Relaxed point defects in MgSe (P63/mmc)

Each is one defect in a periodic cell, named by the atoms that it adds and removes. Nearby atoms may have rearranged, and its site needn't be the most stable one. Unless it was free, the lattice is the bulk crystal's, which may come from another functional.

One Se vacancy (Mg24Se23, charge +2), relaxed in r2SCAN:
47
Lattice="7.6937 0 -6.4147 -3.8468 6.6629 -6.4147 3.8468 6.6629 6.4147" pbc="T T T"
Mg 3.835 6.454 -9.521
Se 1.947 7.806 -8.102
Se 5.717 7.778 -8.108
Se 3.773 4.403 -8.023
Mg 5.578 3.427 -6.523
Mg 0.004 6.661 -6.43
Mg 3.822 6.68 -6.409
Mg 1.946 10.009 -6.407
Mg 5.771 9.968 -6.41
Se 3.911 2.231 -4.79
Se 5.796 5.508 -4.838
Se -1.952 5.6 -4.789
Se 1.911 5.57 -4.816
Se -0.05 8.899 -4.837
Se 3.852 8.891 -4.83
Se 7.698 8.868 -4.818
Se 5.811 12.268 -4.838
Mg 1.902 3.35 -3.22
Mg 0.005 6.664 -3.201
Mg 3.831 6.702 -3.217
Mg 7.693 6.672 -3.202
Mg 1.961 9.991 -3.216
Mg 5.745 9.964 -3.216
Mg 3.846 13.321 -3.202
Mg 5.594 3.448 -3.107
Mg -1.738 10.089 -3.108
Se 7.706 4.4 -1.691
Se 3.843 4.515 -1.608
Se 1.913 7.771 -1.608
Se 5.763 7.769 -1.608
Se 0.058 11.065 -1.606
Se 3.842 11.103 -1.606
Se 1.888 1.149 -1.523
Se -0.025 4.391 -1.523
Se 9.662 7.779 -1.528
Mg 2.097 3.448 -0.106
Mg 0.016 13.116 -0.106
Mg 0.005 6.667 -0.014
Mg 3.859 6.701 0.002
Mg 7.69 6.664 -0.018
Mg 1.948 9.966 0.003
Mg 5.732 9.989 0.002
Se 1.908 5.503 1.623
Se 5.794 5.568 1.598
Se 3.855 8.889 1.616
Mg 3.873 6.678 3.194
Mg 1.921 9.964 3.195

One interstitial Se atom (Mg24Se25, charge -2), loosely relaxed in r2SCAN:
49
Lattice="7.6937 0 -6.4147 -3.8468 6.6629 -6.4147 3.8468 6.6629 6.4147" pbc="T T T"
Mg 3.979 6.728 -9.772
Se 3.798 4.424 -7.955
Se 5.761 7.766 -8.007
Se 1.884 7.81 -7.938
Mg 0.077 6.686 -6.523
Mg 3.814 6.681 -6.44
Mg 5.807 10.015 -6.445
Mg 5.722 3.371 -6.339
Mg 1.984 10.011 -6.333
Se -1.893 7.786 -5.49
Se 3.793 2.279 -4.917
Se 1.873 5.595 -4.798
Se 5.677 5.622 -4.807
Se 7.681 8.756 -4.81
Se 3.976 8.939 -4.811
Se 5.834 12.25 -4.8
Se 7.251 2.474 -4.463
Se -1.938 5.042 -4.459
Se 0.476 9.155 -4.436
Mg -0.142 6.768 -3.375
Mg -1.924 9.826 -3.372
Mg 3.918 0.086 -3.32
Mg 1.813 3.353 -3.321
Mg 7.658 6.565 -3.228
Mg 3.781 6.74 -3.226
Mg 5.875 10.011 -3.228
Mg 5.528 3.473 -3.089
Mg 9.609 9.709 -3.09
Mg 2.187 10.144 -3.08
Se 1.906 1.103 -2.16
Se 5.76 7.767 -1.66
Se 3.759 4.462 -1.576
Se 9.624 7.683 -1.576
Se 3.912 11.155 -1.569
Se -0.032 4.395 -1.531
Se 7.702 4.477 -1.55
Se 1.954 7.738 -1.54
Se 0.039 11.115 -1.521
Mg 1.846 3.375 -0.117
Mg -0.006 6.623 -0.032
Mg 3.865 6.664 -0.028
Mg 7.683 6.679 -0.031
Mg 5.76 9.968 -0.026
Mg 1.899 9.932 0.079
Se 5.858 5.576 1.495
Se 3.822 8.818 1.497
Se 1.92 5.486 1.608
Mg 3.874 6.553 3.089
Mg 3.864 6.603 6.307

One interstitial Se atom (Mg24Se25, charge -1, atomic moments summing to 0.6 μB), loosely relaxed in r2SCAN:
49
Lattice="7.6937 0 -6.4147 -3.8468 6.6629 -6.4147 3.8468 6.6629 6.4147" pbc="T T T"
Mg 0.181 6.597 -9.657
Mg 3.884 6.656 -9.534
Mg 5.747 9.963 -9.534
Se 3.834 4.442 -7.971
Se 1.885 7.74 -7.916
Se 5.763 7.769 -7.909
Mg 5.856 3.344 -6.374
Mg 3.879 6.651 -6.362
Mg 7.684 6.699 -6.362
Mg 1.884 9.915 -6.371
Mg 5.743 9.97 -6.363
Mg 0.131 6.53 -6.274
Mg 7.512 13.276 -6.28
Se 3.983 2.283 -5.006
Se 1.969 5.58 -4.76
Se 5.778 5.58 -4.764
Se 3.874 8.877 -4.762
Se 7.677 8.874 -4.762
Se 5.778 12.174 -4.761
Se 7.562 2.283 -4.518
Se -1.899 5.413 -4.522
Se 0.119 8.972 -4.517
Mg 1.883 3.506 -3.256
Mg 7.658 6.65 -3.162
Mg 3.855 6.699 -3.162
Mg 5.8 9.967 -3.163
Mg 5.679 3.337 -3.148
Mg -0.014 6.702 -3.117
Mg 1.973 10.063 -3.147
Se 1.929 1.104 -2.835
Se 3.797 4.426 -1.605
Se 7.7 4.444 -1.555
Se 9.64 7.738 -1.606
Se 1.919 7.759 -1.553
Se 5.763 7.77 -1.614
Se 3.851 11.137 -1.599
Se 0.037 4.427 -1.508
Se -0.017 11.145 -1.505
Se 1.92 1.115 -0.264
Mg 3.861 6.699 0.012
Mg 7.654 6.658 0.009
Mg 5.799 9.963 0.006
Mg 1.872 10.061 0.043
Mg 1.961 3.52 0.132
Se 5.757 5.412 1.414
Se 3.741 8.975 1.414
Se 1.891 5.581 1.652
Mg 3.716 6.536 3.171
Mg 1.96 9.918 3.266

One interstitial Mg atom (Mg25Se24, charge +2), loosely relaxed in r2SCAN:
49
Lattice="7.6937 0 -6.4147 -3.8468 6.6629 -6.4147 3.8468 6.6629 6.4147" pbc="T T T"
Mg 3.613 6.519 -9.538
Se 5.74 7.753 -8.254
Se 3.793 4.389 -8.009
Se 1.891 7.772 -8.017
Mg 0.21 6.491 -6.5
Mg 5.667 3.342 -6.439
Mg 3.853 6.658 -6.431
Mg 7.645 6.672 -6.433
Mg 5.736 9.948 -6.432
Se 5.754 5.56 -4.852
Mg -1.945 7.76 -4.881
Se 3.845 8.862 -4.851
Se 7.659 8.867 -4.856
Se 3.813 2.198 -4.761
Se 7.548 2.296 -4.806
Se -1.93 5.387 -4.805
Se 1.952 5.516 -4.81
Se 0.113 8.949 -4.808
Se 5.713 12.18 -4.809
Mg 1.906 3.293 -3.19
Mg 5.688 3.373 -3.178
Mg 3.861 6.67 -3.22
Mg 7.63 6.675 -3.221
Mg 5.747 9.934 -3.222
Mg 9.574 9.897 -3.179
Mg 1.976 10.004 -3.181
Mg 9.571 3.567 -3.128
Mg 0.197 6.528 -3.128
Se -0.051 4.415 -1.605
Se 3.841 4.46 -1.613
Se 7.642 4.465 -1.591
Se 1.933 7.757 -1.593
Se 5.739 7.753 -1.602
Se 9.542 7.751 -1.611
Se 3.843 11.044 -1.614
Se -0.018 11.071 -1.607
Se 1.89 1.092 -1.352
Mg 1.904 3.601 -0.088
Mg 11.273 6.514 -0.096
Mg 5.806 3.368 -0.023
Mg 3.859 6.675 0.014
Mg 7.627 6.667 0.018
Mg 1.918 9.901 -0.025
Mg 5.755 9.931 0.016
Se 1.905 5.594 1.609
Se 5.75 5.562 1.65
Se 3.848 8.864 1.651
Mg 3.84 6.663 3.22
Mg 7.648 6.651 3.224

Se in place of one Mg atom (Mg23Se25, charge -2), loosely relaxed in r2SCAN:
48
Lattice="7.6937 0 -6.4147 -3.8468 6.6629 -6.4147 3.8468 6.6629 6.4147" pbc="T T T"
Mg 3.856 6.618 -9.771
Mg 5.744 9.972 -9.529
Se 3.795 4.428 -7.991
Se 1.819 7.73 -7.936
Se 5.722 7.735 -7.941
Mg 5.828 3.201 -6.377
Mg 3.825 6.637 -6.434
Mg 7.654 6.655 -6.372
Mg 1.889 9.931 -6.388
Mg 5.767 10.019 -6.397
Mg -0.069 6.623 -6.277
Se 3.881 2.232 -4.943
Se 5.728 5.549 -4.782
Se 1.924 5.57 -4.804
Se 3.832 8.862 -4.787
Se 7.635 8.865 -4.818
Se 5.785 12.164 -4.796
Se 0.024 8.875 -4.683
Se 7.594 2.327 -4.499
Se -1.831 5.394 -4.517
Mg 1.821 3.517 -3.277
Mg 4.033 13.13 -3.27
Mg 3.82 6.671 -3.189
Mg 7.636 6.672 -3.184
Mg 9.583 9.897 -3.154
Mg 1.86 9.992 -3.181
Mg 5.736 10.009 -3.208
Mg 5.671 3.325 -3.139
Mg -0.026 6.644 -3.112
Se 1.995 1.108 -2.603
Se 9.532 7.763 -1.687
Se 3.758 4.385 -1.597
Se 1.889 7.729 -1.58
Se 5.712 7.753 -1.62
Se -0.033 11.025 -1.629
Se 3.771 11.106 -1.582
Se 0.009 4.371 -1.485
Se 7.663 4.45 -1.546
Se 1.456 0.906 -0.392
Mg 7.743 6.63 -0.004
Mg 3.83 6.653 0.03
Mg 5.747 9.965 -0.028
Mg 1.828 10.083 0.044
Mg 1.876 3.352 0.164
Se 5.746 5.436 1.462
Se 3.751 8.923 1.454
Se 1.899 5.561 1.634
Mg 3.681 6.534 3.318

Se in place of one Mg atom (Mg23Se25, charge -4), relaxed in r2SCAN:
48
Lattice="7.6937 0 -6.4147 -3.8468 6.6629 -6.4147 3.8468 6.6629 6.4147" pbc="T T T"
Mg 3.927 6.941 -10.331
Mg 5.694 3.445 -9.698
Se 5.776 7.714 -8.058
Se 3.857 4.337 -7.942
Se 1.932 7.784 -7.928
Mg 3.855 6.639 -6.579
Mg 5.889 3.069 -6.5
Mg 0.008 6.641 -6.484
Se 7.441 0.92 -6.437
Mg 7.659 6.632 -6.446
Mg 5.772 9.985 -6.409
Se 3.954 2.086 -4.985
Se 7.607 8.902 -4.998
Se 5.665 5.539 -4.894
Se -0.081 8.821 -4.859
Se -1.787 5.5 -4.793
Se 1.96 5.506 -4.821
Se 3.784 8.853 -4.819
Se 5.808 11.995 -4.464
Se 7.673 2.826 -4.07
Mg 7.499 6.364 -3.284
Mg 3.858 13.179 -3.344
Mg 5.441 3.272 -3.171
Mg 1.921 3.351 -3.229
Mg -0.007 6.62 -3.227
Mg 3.823 6.682 -3.23
Mg 1.855 9.968 -3.206
Mg 5.765 9.811 -3.149
Mg -1.708 10.148 -3.133
Se 9.236 7.815 -2.324
Se 2.288 1.188 -1.882
Se -0.01 4.353 -1.624
Se 3.825 4.476 -1.635
Se 1.882 7.723 -1.648
Se 5.666 7.692 -1.648
Se 0.039 11.028 -1.582
Se 3.807 11.043 -1.555
Se 7.773 4.684 -1.232
Mg 8.85 6.725 -0.051
Mg 5.762 3.408 0.038
Mg 5.792 9.874 -0.045
Mg 1.927 9.978 -0.001
Mg 1.499 2.942 0.139
Mg 3.881 6.635 0.116
Se 1.895 5.475 1.403
Se 3.904 8.879 1.559
Se 5.642 5.486 1.74
Mg 3.906 6.768 3.831

Se in place of one Mg atom (Mg23Se25, charge +1, atomic moments summing to 0.7 μB), loosely relaxed in r2SCAN:
48
Lattice="7.6937 0 -6.4147 -3.8468 6.6629 -6.4147 3.8468 6.6629 6.4147" pbc="T T T"
Mg 3.91 6.627 -9.618
Se 3.824 4.446 -8.031
Se 1.899 7.76 -8.041
Se 5.773 7.772 -8.044
Mg 5.723 3.333 -6.456
Mg 0.049 6.64 -6.381
Mg 3.852 6.668 -6.429
Mg 5.748 9.945 -6.436
Se 7.692 2.189 -4.878
Se 7.687 8.901 -4.863
Se 5.797 12.229 -4.905
Se 3.827 2.215 -4.795
Se 5.766 5.533 -4.837
Se 1.962 5.568 -4.822
Se 0.016 8.912 -4.778
Se 3.874 8.898 -4.826
Se -1.739 5.485 -4.674
Mg 7.623 6.645 -3.268
Mg 5.705 3.323 -3.205
Mg 1.879 3.405 -3.235
Mg 0.074 6.677 -3.168
Mg 3.847 6.66 -3.218
Mg 5.816 9.92 -3.201
Mg 1.989 9.997 -3.233
Se 9.435 7.839 -1.761
Se 7.677 4.407 -1.661
Se 0.004 4.418 -1.573
Se 3.826 4.421 -1.612
Se 1.932 7.791 -1.599
Se 5.733 7.752 -1.616
Se 0.009 11.133 -1.561
Se 3.863 11.104 -1.64
Se 1.897 1.089 -1.527
Mg 7.651 6.68 -0.056
Mg 5.772 3.329 -0.01
Mg 1.95 3.381 -0.001
Mg 0.002 6.661 -0.012
Mg 3.843 6.653 -0.008
Mg 1.971 9.988 0.022
Mg 5.772 9.993 -0.012
Se 1.922 5.549 1.608
Se 5.798 5.563 1.604
Se 3.877 8.874 1.594
Mg 1.927 3.329 3.197
Mg 3.783 6.691 3.182
Mg 7.698 6.658 3.195
Mg 1.924 9.99 3.195
Se 3.85 6.664 6.404

Se in place of one Mg atom (Mg23Se25, charge -1, atomic moments summing to 0.6 μB), loosely relaxed in r2SCAN:
48
Lattice="7.6937 0 -6.4147 -3.8468 6.6629 -6.4147 3.8468 6.6629 6.4147" pbc="T T T"
Mg 3.83 6.615 -9.729
Mg 5.782 9.972 -9.547
Se 3.803 4.421 -7.995
Se 1.844 7.738 -7.976
Se 5.734 7.737 -7.973
Mg 5.762 3.24 -6.396
Mg 3.844 6.646 -6.431
Mg 7.648 6.652 -6.386
Mg 1.923 9.957 -6.396
Mg 5.777 10.026 -6.406
Mg 0.017 6.64 -6.301
Se 3.85 2.222 -4.876
Se 5.731 5.539 -4.784
Se 1.945 5.571 -4.801
Se 3.84 8.873 -4.801
Se 7.646 8.868 -4.824
Se 5.782 12.167 -4.79
Se 0.034 8.874 -4.741
Se 7.634 2.323 -4.574
Se -1.833 5.437 -4.575
Mg 1.844 3.49 -3.277
Mg 3.995 13.153 -3.282
Mg 5.651 3.336 -3.151
Mg 3.832 6.689 -3.191
Mg 7.633 6.679 -3.188
Mg 9.568 9.877 -3.163
Mg 1.877 9.993 -3.192
Mg 5.734 10.011 -3.212
Mg 0.001 6.654 -3.125
Se 1.9 1.073 -2.414
Se 9.52 7.764 -1.662
Se 3.766 4.393 -1.585
Se 7.657 4.428 -1.587
Se 1.895 7.739 -1.584
Se 5.721 7.757 -1.609
Se -0.022 11.019 -1.642
Se 3.783 11.122 -1.567
Se 0.005 4.364 -1.515
Se 1.293 0.778 -0.211
Mg 7.741 6.626 -0.007
Mg 3.838 6.667 0.029
Mg 1.845 10.037 0.021
Mg 5.739 9.965 -0.024
Mg 1.926 3.37 0.134
Se 5.767 5.474 1.493
Se 3.766 8.914 1.506
Se 1.891 5.564 1.611
Mg 3.632 6.522 3.294

Se in place of one Mg atom (Mg23Se25, charge -3, atomic moments summing to 0.6 μB), loosely relaxed in r2SCAN:
48
Lattice="7.6937 0 -6.4147 -3.8468 6.6629 -6.4147 3.8468 6.6629 6.4147" pbc="T T T"
Mg 3.929 6.652 -9.951
Mg 5.749 10.002 -9.538
Se 3.785 4.44 -8.021
Se 5.733 7.736 -7.964
Se 1.814 7.74 -7.917
Mg 3.814 6.642 -6.483
Mg 5.863 3.217 -6.382
Mg 7.672 6.636 -6.375
Mg -0.188 6.676 -6.374
Mg 1.878 9.934 -6.387
Mg 5.767 10.013 -6.406
Se 3.925 2.285 -5.011
Se 1.911 5.579 -4.825
Se 5.721 5.576 -4.794
Se 3.834 8.873 -4.794
Se 7.639 8.855 -4.83
Se 5.778 12.167 -4.799
Se 0.013 8.872 -4.695
Se 7.519 2.44 -4.402
Se -1.769 5.281 -4.443
Mg 1.825 3.495 -3.311
Mg 4.021 13.176 -3.285
Mg 3.819 6.676 -3.207
Mg 7.654 6.654 -3.195
Mg 1.864 9.992 -3.187
Mg 5.747 10.019 -3.211
Mg 5.589 3.364 -3.112
Mg -0.003 6.644 -3.137
Mg 9.589 9.828 -3.13
Se 2.085 1.175 -2.588
Se 9.533 7.738 -1.683
Se 3.745 4.422 -1.584
Se 1.894 7.723 -1.591
Se 5.714 7.752 -1.63
Se -0.028 11.005 -1.624
Se 3.779 11.105 -1.603
Se 0.035 4.363 -1.465
Se 7.661 4.477 -1.51
Se 1.251 0.743 -0.133
Mg 7.73 6.653 0.002
Mg 5.758 9.972 -0.044
Mg 1.811 3.192 0.129
Mg 3.839 6.64 0.054
Mg 1.85 10.087 0.051
Se 3.762 8.901 1.437
Se 5.756 5.431 1.474
Se 1.926 5.552 1.646
Mg 3.795 6.579 3.422

Mg in place of one Se atom (Mg25Se23, charge +2), relaxed in r2SCAN:
48
Lattice="7.6937 0 -6.4147 -3.8468 6.6629 -6.4147 3.8468 6.6629 6.4147" pbc="T T T"
Mg 3.839 6.693 -9.614
Se 3.768 4.455 -8.063
Se 1.91 7.742 -8.027
Se 5.761 7.756 -8.037
Mg 5.413 3.245 -6.556
Mg 0.003 6.589 -6.396
Mg 3.813 6.664 -6.435
Mg 1.997 9.987 -6.413
Mg 5.789 10.006 -6.404
Mg 7.691 3.718 -4.883
Se 3.792 2.174 -4.809
Se 1.922 5.519 -4.79
Se 5.767 5.506 -4.839
Se -1.92 5.585 -4.765
Se 0.058 8.848 -4.802
Se 3.879 8.884 -4.829
Se 7.697 8.856 -4.812
Se 5.78 12.263 -4.839
Mg 1.864 3.315 -3.209
Mg 0.014 6.6 -3.181
Mg 3.814 6.703 -3.204
Mg 7.677 6.707 -3.178
Mg 1.973 9.978 -3.197
Mg 5.766 9.984 -3.22
Mg 9.598 9.99 -3.214
Mg 3.843 13.253 -3.212
Mg 5.5 3.215 -3.107
Mg -1.61 9.932 -3.071
Se 7.705 4.37 -1.744
Se 1.937 1.083 -1.576
Se 3.859 4.482 -1.621
Se 9.609 7.746 -1.598
Se 1.917 7.751 -1.597
Se 5.762 7.757 -1.614
Se 0.059 11.12 -1.556
Se 3.839 11.074 -1.598
Se -0.01 4.343 -1.438
Mg 2.267 3.232 -0.12
Mg 0 0.022 -0.008
Mg 7.677 6.596 -0.025
Mg 0.004 6.718 -0.032
Mg 3.881 6.693 -0.014
Mg 1.926 9.978 0.018
Mg 5.716 9.974 -0.007
Se 1.941 5.48 1.61
Se 5.771 5.518 1.589
Se 3.82 8.852 1.627
Mg 3.885 6.656 3.228

Mg in place of one Se atom (Mg25Se23, charge +4), loosely relaxed in r2SCAN:
48
Lattice="7.6937 0 -6.4147 -3.8468 6.6629 -6.4147 3.8468 6.6629 6.4147" pbc="T T T"
Mg 3.818 6.429 -9.546
Se 1.915 7.722 -8.085
Se 5.738 7.723 -8.107
Se 3.72 4.39 -8.05
Mg 5.35 3.274 -6.559
Mg 0.012 6.557 -6.424
Mg 3.747 6.662 -6.448
Mg 5.819 9.931 -6.418
Mg 1.979 9.972 -6.441
Se 3.867 8.88 -4.892
Se 5.785 12.226 -4.885
Se 3.835 2.18 -4.778
Mg 7.697 4.307 -4.817
Se 1.883 5.512 -4.753
Se 5.636 5.57 -4.844
Se 0.033 8.845 -4.847
Se 7.701 8.861 -4.813
Se -1.924 5.555 -4.735
Mg 1.874 3.307 -3.181
Mg 0.015 6.701 -3.247
Mg 3.787 6.72 -3.198
Mg 5.72 9.948 -3.23
Mg 9.573 9.927 -3.205
Mg 2.011 9.973 -3.225
Mg 3.84 13.22 -3.197
Mg 5.383 3.262 -3.058
Mg 7.705 6.832 -3.127
Mg -1.503 9.94 -3.072
Se 7.702 4.234 -2.115
Se 3.837 4.524 -1.603
Se 1.92 7.752 -1.616
Se 5.758 7.754 -1.594
Se 3.842 11.047 -1.602
Se 0.112 11.053 -1.572
Se 1.923 1.062 -1.528
Se 9.633 7.72 -1.525
Se -0.017 4.231 -1.099
Mg 2.314 3.262 -0.143
Mg -0.023 6.834 -0.088
Mg 0.031 13.093 -0.077
Mg 3.903 6.719 -0.009
Mg 7.678 6.702 0.034
Mg 1.973 9.946 0.021
Mg 5.682 9.972 0.019
Se 5.824 5.514 1.546
Se 2.071 5.556 1.63
Se 3.841 8.876 1.685
Mg 3.944 6.661 3.241

Mg in place of one Se atom (Mg25Se23, charge -2, atomic moments summing to 0.6 μB), relaxed in r2SCAN:
48
Lattice="7.6937 0 -6.4147 -3.8468 6.6629 -6.4147 3.8468 6.6629 6.4147" pbc="T T T"
Mg 3.846 6.729 -9.552
Mg 5.736 9.972 -9.576
Se 3.854 4.455 -8.019
Se 1.853 7.741 -7.88
Se 5.826 7.751 -7.884
Mg 5.815 3.314 -6.486
Mg 1.931 3.346 -6.417
Mg -0.04 6.676 -6.393
Mg 3.862 6.681 -6.37
Mg 1.93 9.991 -6.376
Mg 5.76 10.009 -6.38
Se 3.827 2.232 -4.843
Mg 7.686 2.225 -4.815
Se -1.902 5.549 -4.847
Se 1.958 5.555 -4.807
Se 5.768 5.588 -4.776
Se 0.041 8.902 -4.773
Se 3.857 8.901 -4.766
Se 7.704 8.926 -4.817
Se 5.759 12.207 -4.779
Mg 3.872 0.019 -3.222
Mg 1.923 3.33 -3.244
Mg 7.677 6.635 -3.23
Mg -0.018 6.698 -3.226
Mg 3.855 6.665 -3.201
Mg 1.926 10.004 -3.201
Mg 5.779 10.007 -3.207
Mg 5.794 3.308 -3.147
Se 1.961 1.089 -1.73
Se 0.001 4.513 -1.738
Se 9.544 7.744 -1.746
Se 3.841 4.427 -1.599
Se 1.928 7.785 -1.605
Se 5.756 7.786 -1.607
Se -0.024 11.119 -1.611
Se 3.842 11.1 -1.601
Se 7.683 4.5 -1.478
Mg 1.885 3.33 -0.047
Mg 0.014 6.642 0.018
Mg 3.849 6.675 -0.008
Mg 7.715 6.69 0.013
Mg 1.921 10.015 -0.007
Se 1.952 5.596 1.564
Se 5.756 5.554 1.602
Se 3.858 8.899 1.557
Mg 3.839 6.686 3.167
Mg 1.938 10.014 3.16
Mg 3.828 6.707 6.35

Mg in place of one Se atom (Mg25Se23, charge -4), relaxed in r2SCAN:
48
Lattice="7.6937 0 -6.4147 -3.8468 6.6629 -6.4147 3.8468 6.6629 6.4147" pbc="T T T"
Mg 3.816 6.732 -9.678
Se 3.854 4.44 -8.021
Se 1.838 7.697 -7.877
Se 5.843 7.741 -7.905
Mg 7.68 0.076 -6.36
Mg 1.913 3.342 -6.406
Mg 5.823 3.262 -6.364
Mg 7.699 6.638 -6.394
Mg -0.038 6.658 -6.383
Mg 3.86 6.679 -6.409
Mg 1.949 9.971 -6.415
Mg 5.757 9.986 -6.425
Se -1.837 5.456 -4.855
Se 3.711 2.201 -4.849
Mg 7.707 2.228 -4.808
Se 1.971 5.534 -4.802
Se 5.731 5.67 -4.775
Se 0.17 8.869 -4.77
Se 3.878 8.887 -4.79
Se 7.703 8.93 -4.822
Se 5.686 12.105 -4.778
Mg 5.823 3.28 -3.265
Mg 3.869 0.006 -3.23
Mg -1.901 3.331 -3.219
Mg 1.91 3.317 -3.202
Mg 7.672 6.623 -3.244
Mg -0.016 6.675 -3.232
Mg 3.851 6.662 -3.216
Mg 1.947 9.99 -3.216
Mg 5.775 9.977 -3.22
Se 9.509 7.733 -1.752
Se 1.977 1.047 -1.732
Se 0.012 4.514 -1.721
Se 3.843 4.41 -1.598
Se 1.942 7.778 -1.607
Se 5.738 7.779 -1.606
Se -0.024 11.117 -1.615
Se 3.836 11.068 -1.607
Se 7.671 4.512 -1.481
Mg 3.859 6.68 0.003
Mg 7.713 6.673 0.016
Mg 1.926 9.991 0.002
Mg 1.88 3.318 0.072
Se 5.74 5.533 1.602
Se 1.998 5.701 1.556
Se 3.865 8.906 1.574
Mg 1.903 3.294 3.131
Mg 3.841 6.694 3.201

Mg in place of one Se atom (Mg25Se23, charge +3, atomic moments summing to 0.3 μB), loosely relaxed in r2SCAN:
48
Lattice="7.6937 0 -6.4147 -3.8468 6.6629 -6.4147 3.8468 6.6629 6.4147" pbc="T T T"
Mg 3.831 6.509 -9.557
Se 1.921 7.733 -8.062
Se 5.738 7.744 -8.075
Se 3.749 4.409 -8.043
Mg 5.404 3.247 -6.553
Mg 0.01 6.582 -6.408
Mg 3.78 6.664 -6.436
Mg 1.99 9.984 -6.428
Mg 5.786 9.975 -6.419
Mg 7.692 4.046 -4.864
Se 3.872 8.881 -4.858
Se 5.788 12.245 -4.858
Se 3.817 2.172 -4.796
Se 1.906 5.52 -4.773
Se 5.715 5.549 -4.833
Se -1.927 5.571 -4.755
Se 0.041 8.843 -4.819
Se 7.698 8.866 -4.812
Mg 1.87 3.315 -3.195
Mg 0.013 6.629 -3.196
Mg 3.799 6.714 -3.196
Mg 7.691 6.776 -3.155
Mg 1.992 9.975 -3.214
Mg 5.741 9.966 -3.222
Mg 9.6 9.961 -3.205
Mg 3.842 13.246 -3.208
Mg 5.457 3.241 -3.086
Mg -1.58 9.932 -3.076
Se 7.699 4.334 -1.875
Se 3.85 4.498 -1.614
Se 9.632 7.735 -1.56
Se 1.919 7.756 -1.606
Se 5.76 7.759 -1.602
Se 0.083 11.073 -1.575
Se 3.84 11.068 -1.6
Se 1.922 1.071 -1.549
Se -0.013 4.319 -1.316
Mg 2.278 3.243 -0.13
Mg -0.013 6.789 -0.06
Mg 0.015 13.172 -0.062
Mg 7.678 6.621 -0.016
Mg 3.893 6.705 -0.015
Mg 1.952 9.962 0.018
Mg 5.699 9.971 0.009
Se 1.992 5.528 1.618
Se 5.795 5.521 1.571
Se 3.834 8.862 1.654
Mg 3.914 6.657 3.231

Mg in place of one Se atom (Mg25Se23, charge +1, atomic moments summing to 0.3 μB), relaxed in r2SCAN:
48
Lattice="7.6937 0 -6.4147 -3.8468 6.6629 -6.4147 3.8468 6.6629 6.4147" pbc="T T T"
Mg 5.746 3.347 -9.593
Mg 3.845 6.769 -9.642
Se 3.774 4.474 -8.049
Se 1.912 7.749 -8.037
Se 5.784 7.767 -8.049
Mg 5.371 3.244 -6.459
Mg 0.025 6.595 -6.396
Mg 3.842 6.682 -6.429
Mg 2.027 9.997 -6.447
Mg 5.795 10.019 -6.438
Mg 7.694 3.416 -4.886
Se 3.667 2.159 -4.804
Se 1.926 5.519 -4.786
Se -1.915 5.597 -4.769
Se 5.762 5.578 -4.837
Se 0.187 8.825 -4.807
Se 3.903 8.901 -4.833
Se 7.7 8.879 -4.808
Se 5.779 12.272 -4.841
Mg 5.457 3.208 -3.193
Mg 1.822 3.326 -3.174
Mg 0.031 6.587 -3.168
Mg 3.847 6.699 -3.213
Mg 7.683 6.68 -3.196
Mg -1.569 9.913 -3.169
Mg 1.995 9.98 -3.204
Mg 5.788 9.993 -3.225
Mg 3.83 13.26 -3.22
Se 7.713 4.362 -1.744
Se 1.944 1.073 -1.588
Se 3.85 4.461 -1.615
Se 1.928 7.754 -1.59
Se 5.754 7.761 -1.61
Se 9.592 7.759 -1.581
Se 0.054 11.132 -1.57
Se 3.839 11.076 -1.6
Se -0.025 4.337 -1.439
Mg 0.012 0.087 0.011
Mg 2.293 3.185 -0.037
Mg 7.664 6.587 -0.034
Mg 0.005 6.686 -0.008
Mg 3.852 6.688 -0.001
Mg 1.905 9.991 0.026
Mg 5.691 9.976 0.003
Se 1.936 5.528 1.622
Se 5.762 5.517 1.585
Se 3.794 8.884 1.63
Mg 3.848 6.668 3.219

Mg in place of one Se atom (Mg25Se23, charge -1, atomic moments summing to 0.3 μB), relaxed in r2SCAN:
48
Lattice="7.6937 0 -6.4147 -3.8468 6.6629 -6.4147 3.8468 6.6629 6.4147" pbc="T T T"
Mg 0.075 6.693 -9.63
Mg 3.997 6.645 -9.503
Mg 5.591 9.904 -9.509
Se 3.859 4.455 -8.019
Se 5.824 7.746 -7.855
Se 1.885 7.788 -7.898
Mg 5.834 3.491 -6.542
Mg 1.947 3.34 -6.43
Mg -0.007 6.686 -6.413
Mg 3.831 6.72 -6.357
Mg 1.872 9.997 -6.356
Mg 5.769 10.034 -6.352
Se -1.877 5.524 -4.856
Mg 7.447 2.085 -4.814
Se 3.954 2.256 -4.84
Se 1.966 5.563 -4.815
Se 5.765 5.619 -4.768
Se -0.117 8.894 -4.792
Se 3.821 8.944 -4.751
Se 7.715 8.929 -4.81
Se 5.838 12.287 -4.78
Mg 1.958 3.325 -3.271
Mg -0.001 6.715 -3.239
Mg 3.846 6.692 -3.193
Mg 7.702 6.665 -3.212
Mg 1.89 10.025 -3.198
Mg 5.775 10.022 -3.194
Mg 5.791 3.472 -3.066
Se 1.973 1.083 -1.756
Se -0.002 4.52 -1.774
Se 9.6 7.747 -1.725
Se 3.809 4.439 -1.583
Se 1.924 7.783 -1.607
Se 5.774 7.789 -1.602
Se -0.032 11.086 -1.627
Se 3.853 11.113 -1.605
Se 7.684 4.518 -1.449
Mg 1.745 3.254 -0.115
Mg 0.118 13.275 -0.136
Mg 3.849 6.635 -0.01
Mg 0.035 6.656 0.028
Mg 7.75 6.729 0.01
Mg 1.942 9.991 -0.018
Se 3.884 8.848 1.542
Se 1.871 5.473 1.578
Se 5.765 5.56 1.604
Mg 3.818 6.635 3.15
Mg 1.959 9.965 3.145
